Relaxed structures from a DFT study of interstitial Mo in GaN (P63mc)

They can include metastable forms and reference structures, such as a clean host or a free molecule. Learned potentials proposed many of the starting structures, and made any amorphous part.

A periodic cell (Ga150MoN150, charge +3, net moment 3 μB), relaxed in HSE06:
301
Lattice="15.9242 0 0 -7.9621 13.7908 0 0 0 15.534" pbc="T T T"
Ga 3.18 1.841 0
Ga 6.366 1.844 0.002
Ga 9.559 1.844 0.005
Ga 12.748 1.845 0.003
Ga -1.593 4.587 0.003
Ga 1.594 4.588 0.001
Ga -3.187 7.349 0.005
Ga 3.187 7.355 0.008
Ga -4.784 10.114 0.002
Ga 1.604 10.106 0.045
Ga 4.779 10.111 0.008
Ga -6.374 12.875 0
Ga -3.203 12.882 0.02
Ga 6.379 12.875 0.001
Ga -0.003 7.318 0.054
Ga -1.608 10.11 0.052
Ga -0.005 12.887 0.051
Ga 3.215 12.893 0.054
N 0.001 1.838 1.949
N 3.184 1.838 1.949
N 6.37 1.837 1.95
N 1.592 4.593 1.95
N 4.775 4.595 1.942
N 7.962 4.598 1.942
N 11.148 4.596 1.945
N 6.372 7.354 1.939
N 9.554 7.355 1.942
N -4.776 10.114 1.95
N 7.963 10.116 1.942
N -6.369 12.872 1.949
N 6.373 12.874 1.95
N 9.553 1.838 1.953
N 12.742 1.84 1.952
N -1.592 4.595 1.952
N -3.185 7.357 1.953
N -0.002 7.351 1.991
N 3.184 7.358 1.962
N -1.595 10.115 1.991
N 1.593 10.113 1.994
N 4.774 10.113 1.962
N -3.186 12.872 1.961
N -0.002 12.873 1.991
N 3.187 12.875 1.991
Ga 1.591 0.92 2.585
Ga 4.773 0.925 2.587
Ga 7.961 0.934 2.596
Ga 11.152 0.933 2.594
Ga 14.335 0.922 2.587
Ga 0 3.674 2.587
Ga 3.185 3.676 2.582
Ga 6.37 3.683 2.575
Ga 9.554 3.685 2.578
Ga 12.739 3.678 2.585
Ga -1.602 6.425 2.594
Ga 1.597 6.422 2.59
Ga 4.786 6.431 2.572
Ga 7.962 6.436 2.578
Ga 11.14 6.433 2.578
Ga -3.198 9.188 2.596
Ga 0 9.19 2.615
Ga 3.192 9.19 2.604
Ga 6.379 9.189 2.572
Ga 9.55 9.191 2.575
Ga -4.784 11.954 2.587
Ga -1.603 11.958 2.607
Ga 1.596 11.954 2.615
Ga 4.791 11.955 2.59
Ga 7.964 11.953 2.582
N 1.591 0.92 4.538
N 4.773 0.919 4.54
N 7.962 0.93 4.55
N 11.15 0.926 4.543
N 14.332 0.922 4.54
N -0.002 3.676 4.54
N 3.184 3.677 4.536
N 6.37 3.682 4.526
N 9.554 3.683 4.53
N 12.739 3.678 4.537
N -1.597 6.43 4.543
N 1.588 6.426 4.539
N 4.787 6.429 4.522
N 7.962 6.436 4.531
N 11.142 6.433 4.53
N -3.194 9.189 4.55
N 6.38 9.188 4.522
N 9.551 9.191 4.526
N -4.779 11.956 4.539
N 4.784 11.961 4.539
N 7.963 11.953 4.536
N 0.004 9.198 4.595
N 3.188 9.192 4.58
N 1.591 11.947 4.595
N -1.599 11.956 4.562
Ga 3.192 7.319 5.138
Ga 4.813 10.125 5.138
Ga 0 1.839 5.172
Ga 3.179 1.841 5.171
Ga 12.747 1.845 5.173
Ga 6.356 1.854 5.155
Ga 9.564 1.855 5.16
Ga -1.594 4.588 5.173
Ga 1.591 4.584 5.173
Ga 4.778 4.593 5.161
Ga 7.962 4.6 5.163
Ga 11.147 4.597 5.164
Ga -3.194 7.339 5.16
Ga -0.004 7.33 5.163
Ga 6.374 7.353 5.162
Ga 9.551 7.354 5.163
Ga -4.797 10.118 5.155
Ga -1.616 10.118 5.162
Ga 1.603 10.108 5.181
Ga 7.966 10.115 5.161
Ga -6.374 12.876 5.171
Ga -3.2 12.88 5.176
Ga -0.016 12.89 5.162
Ga 3.205 12.887 5.163
Ga 6.38 12.879 5.173
N 0 1.839 7.127
N 3.181 1.839 7.127
N 12.744 1.842 7.129
N 6.347 1.858 7.109
N 9.57 1.854 7.114
N -1.593 4.592 7.129
N 1.589 4.593 7.128
N 4.774 4.588 7.115
N 7.961 4.599 7.119
N 11.149 4.596 7.119
N -3.191 7.335 7.114
N -0.007 7.336 7.13
N 3.194 7.297 7.087
N 6.368 7.356 7.12
N 9.552 7.356 7.119
N -4.805 10.123 7.109
N -1.635 10.118 7.141
N 4.833 10.135 7.087
N 7.968 10.121 7.115
N -6.371 12.875 7.127
N -3.188 12.874 7.144
N -0.026 12.906 7.141
N 3.198 12.888 7.13
N 6.371 12.877 7.128
N 1.611 10.103 7.304
Ga 3.351 9.098 7.622
Ga 7.953 0.998 7.69
Ga -0.09 9.148 7.681
Ga -3.257 9.162 7.69
Ga -1.609 11.962 7.744
Ga 1.588 12.053 7.681
Ga 1.588 0.922 7.759
Ga 4.768 0.931 7.757
Ga 11.158 0.944 7.763
Ga 14.337 0.924 7.762
Ga -0.001 3.671 7.762
Ga 3.183 3.675 7.758
Ga 6.365 3.693 7.751
Ga 9.557 3.696 7.752
Ga 12.738 3.679 7.76
Ga -1.608 6.414 7.763
Ga 1.594 6.418 7.76
Ga 4.798 6.407 7.756
Ga 7.962 6.436 7.753
Ga 11.132 6.425 7.752
Ga 6.405 9.191 7.756
Ga 9.539 9.19 7.751
Ga -4.792 11.955 7.757
Ga 4.794 11.96 7.76
Ga 7.963 11.955 7.758
Ga 1.76 10.016 9.492
N 3.334 9.108 9.608
N 1.592 0.92 9.714
N 4.785 0.917 9.718
N 11.138 0.914 9.722
N 14.33 0.919 9.716
N 7.956 1.087 9.653
N -0.001 3.679 9.716
N 3.184 3.68 9.713
N 6.359 3.709 9.706
N 9.558 3.702 9.707
N 12.738 3.679 9.715
N -1.592 6.447 9.722
N 1.588 6.449 9.716
N 4.783 6.427 9.708
N 7.957 6.439 9.707
N 11.127 6.421 9.707
N -3.333 9.116 9.653
N -0.036 9.219 9.734
N 6.38 9.193 9.708
N 9.522 9.187 9.706
N -4.771 11.947 9.718
N 4.764 11.95 9.716
N 1.553 11.971 9.734
N 7.96 11.952 9.713
N -1.552 11.929 9.759
Ga -1.861 10.016 10.216
Ga -0.05 13.153 10.216
Ga 7.96 4.611 10.348
Ga 6.371 7.354 10.348
Ga 9.542 7.35 10.348
Ga 0 1.839 10.353
Ga 3.174 1.843 10.351
Ga 12.749 1.843 10.354
Ga 6.325 1.91 10.355
Ga 9.592 1.899 10.356
Ga -1.591 4.587 10.354
Ga 1.59 4.59 10.352
Ga 4.769 4.604 10.355
Ga 11.148 4.597 10.353
Ga -3.218 7.292 10.356
Ga 0.002 7.33 10.385
Ga 3.201 7.315 10.358
Ga -4.861 10.117 10.355
Ga 4.82 10.12 10.358
Ga 7.952 10.117 10.355
Ga -6.379 12.879 10.351
Ga -3.213 12.888 10.372
Ga 3.208 12.882 10.385
Ga 6.375 12.877 10.352
Mo 0.182 10.928 11.179
N 0.002 1.838 12.303
N 3.186 1.838 12.301
N 6.376 1.827 12.301
N 9.558 1.832 12.302
N 12.745 1.841 12.304
N -1.592 4.591 12.304
N 1.594 4.593 12.303
N 4.777 4.597 12.305
N 7.962 4.595 12.299
N 11.149 4.596 12.305
N 0.001 7.33 12.327
N -3.177 7.355 12.302
N 3.177 7.362 12.301
N 6.366 7.357 12.3
N 9.556 7.356 12.299
N -4.764 10.114 12.301
N -1.536 10.12 12.264
N 4.767 10.117 12.301
N 7.962 10.114 12.305
N 0.022 12.819 12.264
N -6.369 12.871 12.301
N -3.195 12.878 12.314
N 3.207 12.884 12.327
N 6.374 12.872 12.303
N 1.54 10.144 12.476
Ga 1.591 0.921 12.944
Ga 14.338 0.921 12.945
Ga 0.002 3.671 12.946
Ga 3.186 3.675 12.944
Ga 6.371 3.687 12.946
Ga 9.554 3.688 12.947
Ga 12.741 3.677 12.945
Ga 4.781 6.437 12.946
Ga 7.96 6.437 12.938
Ga 11.137 6.431 12.947
Ga 3.188 9.192 12.942
Ga 6.371 9.19 12.946
Ga 9.548 9.188 12.946
Ga 7.964 11.953 12.944
Ga 4.767 0.938 12.954
Ga 7.971 0.949 12.955
Ga 11.167 0.942 12.961
Ga -1.602 6.408 12.961
Ga 1.607 6.411 12.961
Ga -3.206 9.172 12.955
Ga -4.798 11.952 12.954
Ga -1.663 11.993 13.02
Ga 4.806 11.951 12.961
Ga 0.009 9.066 13.109
Ga 1.708 12.009 13.11
N 1.594 0.918 14.892
N 4.779 0.918 14.897
N 7.962 0.908 14.89
N 11.149 0.921 14.906
N 14.333 0.919 14.894
N 0.001 3.677 14.894
N 3.185 3.676 14.891
N 6.371 3.675 14.891
N 9.554 3.675 14.892
N 12.739 3.678 14.893
N -1.593 6.433 14.906
N 1.591 6.436 14.909
N 4.773 6.438 14.893
N 7.962 6.436 14.886
N 11.149 6.438 14.892
N -3.175 9.2 14.89
N 3.179 9.197 14.9
N 6.366 9.196 14.893
N 9.557 9.194 14.891
N -4.775 11.951 14.897
N -1.589 11.95 14.928
N 4.776 11.953 14.909
N 7.964 11.953 14.891
N -0.013 9.177 14.996
N 1.6 11.972 14.996
Ga 0.002 1.838 15.532
Ga 4.775 4.596 15.527
Ga 7.962 4.6 15.528
Ga 11.148 4.596 15.53
Ga 6.371 7.354 15.525
Ga 9.552 7.354 15.528
Ga 7.962 10.116 15.527

A periodic cell (Ga150MoN150, charge +2, net moment 2 μB), relaxed in HSE06:
301
Lattice="15.9242 0 0 -7.9621 13.7908 0 0 0 15.534" pbc="T T T"
Ga -0.002 1.84 0.013
Ga 6.392 1.871 0.021
Ga 1.552 4.664 0
Ga -0.009 7.361 -0.001
Ga -4.794 10.078 0.021
Ga -1.58 10.068 0.002
Ga 0.046 12.883 0.002
Ga 3.175 12.875 -0.001
Ga 6.291 12.873 0
Mo -4.568 13.67 0.788
N 3.212 1.82 1.923
N 9.561 1.839 1.948
N 12.744 1.836 1.947
N -1.588 4.594 1.947
N 1.598 4.592 1.947
N 4.784 4.6 1.946
N 7.971 4.601 1.95
N 11.152 4.594 1.948
N -3.182 7.349 1.948
N 9.555 7.345 1.95
N 3.183 7.356 1.945
N 6.371 7.354 1.949
N -1.602 10.121 1.946
N 1.586 10.117 1.945
N 4.775 10.114 1.945
N 7.963 10.105 1.946
N -6.34 12.857 1.923
N -0.012 12.876 1.946
N 6.377 12.868 1.947
N -0.002 1.84 1.957
N 6.394 1.856 1.969
N -0.002 7.357 1.95
N -4.781 10.083 1.969
N 3.182 12.872 1.95
N -3.238 12.902 2.177
Ga 1.551 0.943 2.635
Ga 7.985 0.921 2.602
Ga 11.151 0.92 2.587
Ga 14.322 0.917 2.594
Ga -0.003 3.687 2.594
Ga 3.197 3.702 2.595
Ga 6.388 3.701 2.601
Ga 9.562 3.679 2.589
Ga 12.742 3.676 2.588
Ga -1.591 6.432 2.587
Ga 1.593 6.444 2.59
Ga 4.776 6.447 2.59
Ga 7.963 6.435 2.59
Ga 11.149 6.428 2.589
Ga -3.175 9.173 2.602
Ga -0.001 9.197 2.59
Ga 3.18 9.197 2.583
Ga 6.359 9.189 2.59
Ga 9.543 9.166 2.601
Ga 4.77 11.947 2.59
Ga 7.947 11.929 2.595
Ga -1.599 11.956 2.595
Ga 1.589 11.951 2.59
Ga 4.874 0.983 2.738
Ga -4.784 11.836 2.738
N 11.15 0.92 4.536
N 14.335 0.918 4.54
N 0.003 3.675 4.54
N 3.185 3.673 4.536
N 6.373 3.683 4.549
N 9.556 3.678 4.539
N 12.742 3.676 4.537
N -1.592 6.432 4.536
N 1.592 6.435 4.537
N 4.775 6.436 4.538
N 7.961 6.436 4.539
N 11.148 6.434 4.539
N -0.005 9.196 4.538
N 3.182 9.195 4.532
N 6.368 9.195 4.538
N 9.551 9.188 4.549
N 1.588 11.955 4.538
N 4.777 11.952 4.537
N 7.966 11.954 4.536
N 1.599 0.915 4.561
N 4.786 0.947 4.637
N 7.962 0.921 4.552
N -3.187 9.193 4.552
N -4.797 11.93 4.637
N -1.594 11.952 4.553
Ga -0.009 1.844 5.189
Ga 9.563 1.841 5.178
Ga 12.739 1.84 5.177
Ga 3.178 1.854 5.221
Ga 6.397 1.86 5.227
Ga -1.594 4.597 5.177
Ga 1.59 4.602 5.178
Ga 4.78 4.603 5.182
Ga 7.97 4.602 5.18
Ga 11.15 4.595 5.176
Ga -3.183 7.346 5.178
Ga 9.554 7.345 5.18
Ga -0.003 7.355 5.172
Ga 3.183 7.359 5.173
Ga 6.37 7.355 5.175
Ga -4.783 10.079 5.227
Ga -1.592 10.114 5.187
Ga 1.591 10.114 5.17
Ga 4.773 10.112 5.173
Ga 7.958 10.108 5.182
Ga -6.386 12.869 5.221
Ga -3.179 12.868 5.206
Ga 0 12.871 5.187
Ga 3.183 12.873 5.172
Ga 6.364 12.871 5.178
N 0 1.839 7.134
N 9.559 1.841 7.128
N 12.741 1.839 7.127
N -1.592 4.595 7.127
N 1.592 4.597 7.128
N 4.776 4.598 7.131
N 7.965 4.598 7.129
N 11.149 4.596 7.127
N -3.185 7.35 7.128
N -0.003 7.354 7.121
N 3.184 7.357 7.122
N 6.37 7.355 7.124
N 9.555 7.352 7.129
N -1.595 10.115 7.141
N 1.593 10.113 7.119
N 4.775 10.113 7.122
N 7.96 10.113 7.131
N -0.003 12.872 7.141
N 3.185 12.874 7.121
N 6.37 12.871 7.128
N 3.181 1.842 7.163
N 6.374 1.844 7.165
N -4.78 10.107 7.165
N -6.374 12.873 7.163
N -3.186 12.872 7.16
Ga 1.584 0.924 7.782
Ga 4.779 0.92 7.786
Ga 7.974 0.923 7.769
Ga 11.149 0.92 7.761
Ga 14.328 0.921 7.764
Ga -0.003 3.68 7.764
Ga 3.184 3.689 7.773
Ga 6.374 3.69 7.771
Ga 9.558 3.679 7.765
Ga 12.739 3.677 7.764
Ga -1.592 6.433 7.761
Ga 1.591 6.44 7.755
Ga 4.776 6.442 7.758
Ga 7.962 6.436 7.763
Ga 11.147 6.432 7.765
Ga -3.182 9.181 7.769
Ga 0.005 9.19 7.753
Ga 3.183 9.194 7.757
Ga 6.363 9.192 7.758
Ga 9.546 9.183 7.771
Ga -4.777 11.949 7.786
Ga 1.598 11.949 7.753
Ga 7.951 11.947 7.773
Ga -1.592 11.951 7.779
Ga 4.773 11.95 7.755
N 1.587 0.922 9.734
N 7.969 0.928 9.716
N 11.149 0.921 9.715
N 14.332 0.923 9.718
N -0.003 3.675 9.718
N 3.184 3.687 9.725
N 6.372 3.685 9.719
N 9.556 3.679 9.717
N 12.739 3.677 9.717
N -1.593 6.433 9.715
N 1.592 6.441 9.706
N 4.775 6.442 9.709
N 7.961 6.436 9.715
N 11.146 6.433 9.717
N -3.189 9.183 9.716
N 0.007 9.189 9.703
N 3.183 9.195 9.71
N 6.363 9.192 9.709
N 9.549 9.187 9.719
N 1.6 11.948 9.703
N 4.772 11.95 9.706
N 7.953 11.947 9.725
N -1.594 11.953 9.749
N 4.776 0.916 9.758
N -4.775 11.954 9.758
Ga 3.174 1.853 10.344
Ga 6.385 1.852 10.342
Ga 1.581 4.609 10.336
Ga 4.785 4.611 10.339
Ga -0.001 7.353 10.342
Ga 3.183 7.359 10.343
Ga 6.369 7.355 10.344
Ga -4.782 10.093 10.342
Ga -1.589 10.085 10.321
Ga 1.594 10.112 10.343
Ga 4.773 10.113 10.343
Ga 7.954 10.099 10.339
Ga -6.388 12.874 10.344
Ga 0.026 12.882 10.321
Ga 3.186 12.873 10.342
Ga 6.353 12.875 10.336
Ga -0.008 1.843 10.359
Ga 9.563 1.845 10.352
Ga 12.738 1.841 10.35
Ga -1.596 4.597 10.35
Ga 7.968 4.602 10.351
Ga 11.148 4.596 10.351
Ga -3.186 7.344 10.352
Ga 9.553 7.347 10.351
Ga -3.182 12.87 10.373
N 0.004 1.836 12.324
N 9.558 1.843 12.307
N 12.741 1.84 12.306
N 3.167 1.868 12.313
N 6.385 1.858 12.3
N -1.593 4.594 12.306
N 1.573 4.615 12.288
N 4.791 4.613 12.292
N 7.969 4.601 12.305
N 11.149 4.595 12.305
N -3.187 7.349 12.307
N -0.005 7.35 12.295
N 9.554 7.347 12.305
N 3.182 7.358 12.298
N 6.371 7.354 12.297
N -4.786 10.09 12.3
N -1.589 10.067 12.269
N 1.588 10.116 12.299
N 4.773 10.114 12.298
N 7.955 10.093 12.292
N -6.405 12.872 12.313
N 0.041 12.891 12.269
N 3.187 12.877 12.295
N 6.344 12.879 12.288
N -3.174 12.865 12.434
Ga -1.476 11.885 12.81
Ga 1.591 0.92 12.936
Ga 7.973 0.928 12.937
Ga 11.149 0.922 12.938
Ga 14.325 0.92 12.938
Ga 4.78 1.001 12.883
Ga -0.004 3.683 12.938
Ga 3.178 3.743 12.875
Ga 6.38 3.699 12.94
Ga 9.559 3.681 12.94
Ga 12.738 3.678 12.938
Ga -1.593 6.432 12.938
Ga 1.587 6.45 12.931
Ga 7.96 6.436 12.938
Ga 11.146 6.429 12.94
Ga 4.778 6.452 12.931
Ga -3.187 9.18 12.937
Ga 0.011 9.175 12.934
Ga 3.181 9.196 12.933
Ga 6.355 9.185 12.931
Ga 9.541 9.174 12.94
Ga -4.846 11.908 12.883
Ga 4.762 11.95 12.931
Ga 7.902 11.925 12.875
Ga 1.615 11.952 12.934
N 3.174 3.852 14.834
N -1.436 11.861 14.783
N 7.806 11.874 14.834
N 1.65 0.886 14.94
N 7.953 0.923 14.895
N 11.149 0.921 14.893
N 14.344 0.914 14.897
N 4.764 1.03 14.871
N 0.011 3.67 14.897
N 6.372 3.696 14.897
N 9.556 3.679 14.894
N 12.743 3.675 14.893
N -1.593 6.433 14.893
N 7.959 6.437 14.892
N 11.147 6.433 14.894
N 1.58 6.469 14.885
N 4.778 6.466 14.885
N -3.193 9.2 14.895
N 0.004 9.184 14.887
N 3.176 9.199 14.887
N 6.344 9.178 14.885
N 9.54 9.182 14.897
N -4.88 11.908 14.871
N 4.742 11.946 14.885
N 1.603 11.953 14.887
Ga -3.008 12.769 14.869
Ga 3.178 2.119 15.414
Ga -6.616 12.737 15.414
Ga 9.561 1.845 15.53
Ga 12.739 1.843 15.529
Ga -1.597 4.595 15.529
Ga 7.975 4.606 15.532
Ga 11.151 4.595 15.531
Ga 4.813 4.659 15.531
Ga -3.187 7.345 15.53
Ga 9.553 7.339 15.532
Ga 3.18 7.37 15.526
Ga 6.369 7.355 15.531
Ga 1.59 10.114 15.526
Ga 4.762 10.11 15.526
Ga 7.925 10.051 15.531

A periodic cell (Ga150MoN150, charge +1, net moment 1 μB), relaxed in HSE06:
301
Lattice="15.9242 0 0 -7.9621 13.7908 0 0 0 15.534" pbc="T T T"
Ga 0.001 1.838 -0.002
Ga 3.182 1.838 -0.002
Ga 6.366 1.834 0.007
Ga 9.554 1.823 0.022
Ga 12.742 1.834 0.007
Ga -1.588 4.597 0.007
Ga 1.592 4.598 -0.001
Ga 4.771 4.597 0.007
Ga 7.953 4.592 0.014
Ga 11.155 4.592 0.014
Ga -3.172 7.363 0.022
Ga 0.003 7.357 0.001
Ga 3.18 7.357 0.001
Ga 6.355 7.363 0.022
Ga 9.554 7.365 0.014
Ga -4.776 10.118 0.007
Ga -1.59 10.116 0.001
Ga 1.592 10.113 0
Ga 4.773 10.116 0.001
Ga 7.959 10.118 0.007
Ga -6.37 12.874 -0.002
Ga -3.184 12.871 -0.001
Ga -0.001 12.868 0.001
Ga 3.184 12.868 0.001
Ga 6.368 12.871 -0.001
N 0 1.838 1.948
N 3.183 1.838 1.948
N 1.592 4.599 1.949
N -6.37 12.873 1.948
N -3.184 12.871 1.949
N 6.368 12.871 1.949
N 6.369 1.838 1.957
N 9.554 1.835 1.967
N 12.739 1.838 1.957
N -1.592 4.598 1.957
N 4.775 4.598 1.957
N 7.96 4.596 1.966
N 11.148 4.596 1.966
N -3.182 7.358 1.967
N 0.001 7.357 1.952
N 3.183 7.357 1.952
N 6.365 7.357 1.967
N 9.554 7.357 1.966
N -4.777 10.114 1.957
N -1.591 10.114 1.952
N 1.592 10.113 1.951
N 4.775 10.114 1.952
N 7.96 10.114 1.957
N 0 12.87 1.952
N 3.184 12.87 1.952
Ga 1.592 0.92 2.584
Ga 4.773 0.918 2.583
Ga 7.96 0.914 2.59
Ga 11.148 0.914 2.59
Ga 14.334 0.918 2.583
Ga 0.002 3.676 2.583
Ga 3.181 3.676 2.583
Ga 6.366 3.676 2.592
Ga 9.554 3.676 2.595
Ga 12.741 3.676 2.592
Ga -1.588 6.437 2.59
Ga 1.592 6.437 2.586
Ga 4.771 6.437 2.59
Ga 7.96 6.437 2.595
Ga 11.148 6.437 2.595
Ga -3.181 9.198 2.59
Ga 0.001 9.195 2.588
Ga 3.183 9.195 2.588
Ga 6.365 9.198 2.59
Ga 9.554 9.197 2.592
Ga -4.778 11.956 2.583
Ga -1.592 11.952 2.586
Ga 1.592 11.95 2.588
Ga 4.776 11.952 2.586
Ga 7.961 11.956 2.583
N 1.592 0.92 4.536
N 4.772 0.917 4.534
N 7.962 0.915 4.54
N 11.145 0.915 4.54
N 14.335 0.917 4.534
N 0.003 3.675 4.534
N 3.18 3.675 4.534
N 6.366 3.676 4.548
N 12.742 3.676 4.548
N -1.59 6.439 4.54
N 1.592 6.437 4.538
N 4.773 6.439 4.54
N -3.181 9.195 4.54
N 0 9.195 4.54
N 3.183 9.195 4.54
N 6.364 9.195 4.54
N 9.554 9.198 4.548
N -4.778 11.957 4.534
N -1.592 11.952 4.538
N 1.592 11.951 4.54
N 4.776 11.952 4.538
N 7.961 11.957 4.534
N 9.554 3.677 4.553
N 7.961 6.436 4.553
N 11.147 6.436 4.553
Ga 0.001 1.838 5.169
Ga 3.182 1.838 5.169
Ga 6.366 1.827 5.16
Ga 9.554 1.832 5.173
Ga 12.741 1.827 5.16
Ga -1.582 4.601 5.16
Ga 1.592 4.599 5.169
Ga 4.765 4.601 5.16
Ga 7.958 4.595 5.176
Ga 11.149 4.595 5.176
Ga -3.179 7.359 5.173
Ga 0.002 7.358 5.175
Ga 3.181 7.358 5.175
Ga 6.363 7.359 5.173
Ga 9.554 7.359 5.176
Ga -4.769 10.122 5.16
Ga -1.589 10.115 5.175
Ga 1.592 10.113 5.175
Ga 4.772 10.115 5.175
Ga 7.952 10.122 5.16
Ga -6.37 12.873 5.169
Ga -3.184 12.871 5.169
Ga 0 12.867 5.175
Ga 3.183 12.867 5.175
Ga 6.368 12.871 5.169
N 0 1.838 7.123
N 3.183 1.838 7.123
N 6.365 1.818 7.111
N 9.554 1.829 7.129
N 12.743 1.818 7.111
N -1.573 4.604 7.111
N 1.592 4.601 7.121
N 4.756 4.604 7.111
N 7.95 4.59 7.147
N 11.158 4.59 7.147
N -3.177 7.36 7.129
N 0.002 7.358 7.128
N 3.181 7.358 7.128
N 6.36 7.36 7.129
N 9.554 7.369 7.147
N -4.762 10.127 7.111
N -1.59 10.114 7.128
N 1.592 10.113 7.128
N 4.773 10.114 7.128
N 7.945 10.127 7.111
N -6.37 12.873 7.123
N -3.182 12.87 7.121
N 0 12.868 7.128
N 3.183 12.868 7.128
N 6.366 12.87 7.121
Ga 6.325 3.652 7.693
Ga 9.553 3.661 7.749
Ga 12.782 3.652 7.693
Ga 7.947 6.444 7.749
Ga 11.16 6.444 7.749
Ga 9.554 9.245 7.693
Ga 1.592 0.92 7.759
Ga 4.769 0.911 7.755
Ga 7.959 0.911 7.761
Ga 11.148 0.911 7.761
Ga 14.339 0.911 7.755
Ga 0.011 3.676 7.755
Ga 3.173 3.676 7.755
Ga -1.585 6.438 7.761
Ga 1.592 6.437 7.761
Ga 4.768 6.438 7.761
Ga -3.18 9.2 7.761
Ga 0.002 9.196 7.763
Ga 3.182 9.195 7.763
Ga 6.363 9.2 7.761
Ga 1.592 11.949 7.763
Ga -4.774 11.963 7.755
Ga -1.592 11.952 7.761
Ga 4.776 11.952 7.761
Ga 7.958 11.963 7.755
N 1.592 0.92 9.712
N 4.757 0.902 9.709
N 7.953 0.91 9.718
N 11.154 0.91 9.718
N 14.351 0.902 9.709
N 6.221 3.593 9.655
N 9.553 3.628 9.708
N 12.886 3.593 9.654
N 0.024 3.67 9.709
N 3.159 3.67 9.709
N -1.581 6.434 9.718
N 1.592 6.435 9.716
N 4.764 6.434 9.718
N 7.918 6.46 9.709
N 11.19 6.461 9.708
N -3.181 9.206 9.718
N 0.001 9.195 9.717
N 3.182 9.195 9.717
N 6.365 9.206 9.718
N 9.554 9.364 9.655
N 1.592 11.95 9.717
N -4.773 11.978 9.709
N -1.594 11.952 9.716
N 4.777 11.952 9.716
N 7.956 11.978 9.709
Ga 7.73 4.464 10.193
Ga 11.377 4.464 10.191
Ga 9.554 7.622 10.192
Ga 0.007 1.835 10.351
Ga 3.176 1.835 10.351
Ga 6.34 1.777 10.358
Ga 9.554 1.807 10.366
Ga 12.768 1.777 10.359
Ga -1.525 4.603 10.358
Ga 1.592 4.6 10.355
Ga 4.708 4.603 10.358
Ga -3.158 7.371 10.366
Ga 0.009 7.361 10.354
Ga 3.175 7.361 10.354
Ga 6.341 7.371 10.366
Ga -1.583 10.119 10.354
Ga 1.592 10.113 10.355
Ga 4.767 10.119 10.354
Ga -4.739 10.17 10.358
Ga 7.922 10.17 10.358
Ga -6.37 12.88 10.351
Ga -3.184 12.87 10.355
Ga 0 12.86 10.354
Ga 3.184 12.86 10.354
Ga 6.367 12.87 10.355
Mo 9.555 5.517 11.129
N 0 1.839 12.305
N 3.183 1.839 12.305
N 6.364 1.831 12.305
N 9.554 1.81 12.315
N 12.744 1.831 12.305
N -1.583 4.597 12.305
N 1.592 4.599 12.307
N 4.767 4.597 12.305
N -3.161 7.37 12.315
N 0.004 7.357 12.307
N 3.179 7.357 12.307
N 6.344 7.37 12.315
N -4.773 10.122 12.305
N -1.589 10.117 12.307
N 1.592 10.113 12.307
N 4.772 10.117 12.307
N 7.957 10.122 12.305
N -6.37 12.872 12.305
N -3.184 12.871 12.307
N -0.001 12.866 12.307
N 3.185 12.866 12.307
N 6.368 12.871 12.307
N 7.934 4.582 12.374
N 11.173 4.582 12.376
N 9.554 7.387 12.376
Ga 1.592 0.92 12.943
Ga 4.769 0.915 12.949
Ga 14.339 0.915 12.949
Ga 0.007 3.674 12.949
Ga 3.176 3.674 12.949
Ga 1.592 6.437 12.946
Ga 0.002 9.196 12.946
Ga 3.181 9.196 12.946
Ga 1.592 11.949 12.946
Ga -4.777 11.961 12.949
Ga -1.592 11.952 12.946
Ga 4.776 11.952 12.946
Ga 7.961 11.961 12.949
Ga 7.953 0.905 12.952
Ga 11.155 0.905 12.952
Ga 9.554 3.602 13.013
Ga 6.343 3.663 12.96
Ga 12.764 3.663 12.96
Ga -1.576 6.436 12.952
Ga 4.759 6.436 12.952
Ga 7.896 6.474 13.013
Ga 11.212 6.474 13.013
Ga -3.177 9.209 12.952
Ga 6.36 9.209 12.952
Ga 9.554 9.224 12.96
N 1.592 0.92 14.893
N 4.775 0.919 14.898
N 7.96 0.918 14.902
N 11.148 0.918 14.902
N 14.332 0.919 14.898
N 0.001 3.677 14.898
N 3.183 3.677 14.898
N 6.361 3.673 14.906
N 9.554 3.668 14.941
N 12.747 3.673 14.906
N -1.591 6.435 14.902
N 1.592 6.436 14.896
N 4.774 6.435 14.902
N 7.953 6.441 14.941
N 11.155 6.441 14.942
N -3.185 9.196 14.902
N 0 9.194 14.897
N 3.184 9.194 14.897
N 6.368 9.196 14.902
N 9.554 9.203 14.906
N -4.778 11.954 14.898
N -1.593 11.952 14.896
N 1.592 11.952 14.897
N 4.777 11.952 14.896
N 7.961 11.954 14.898
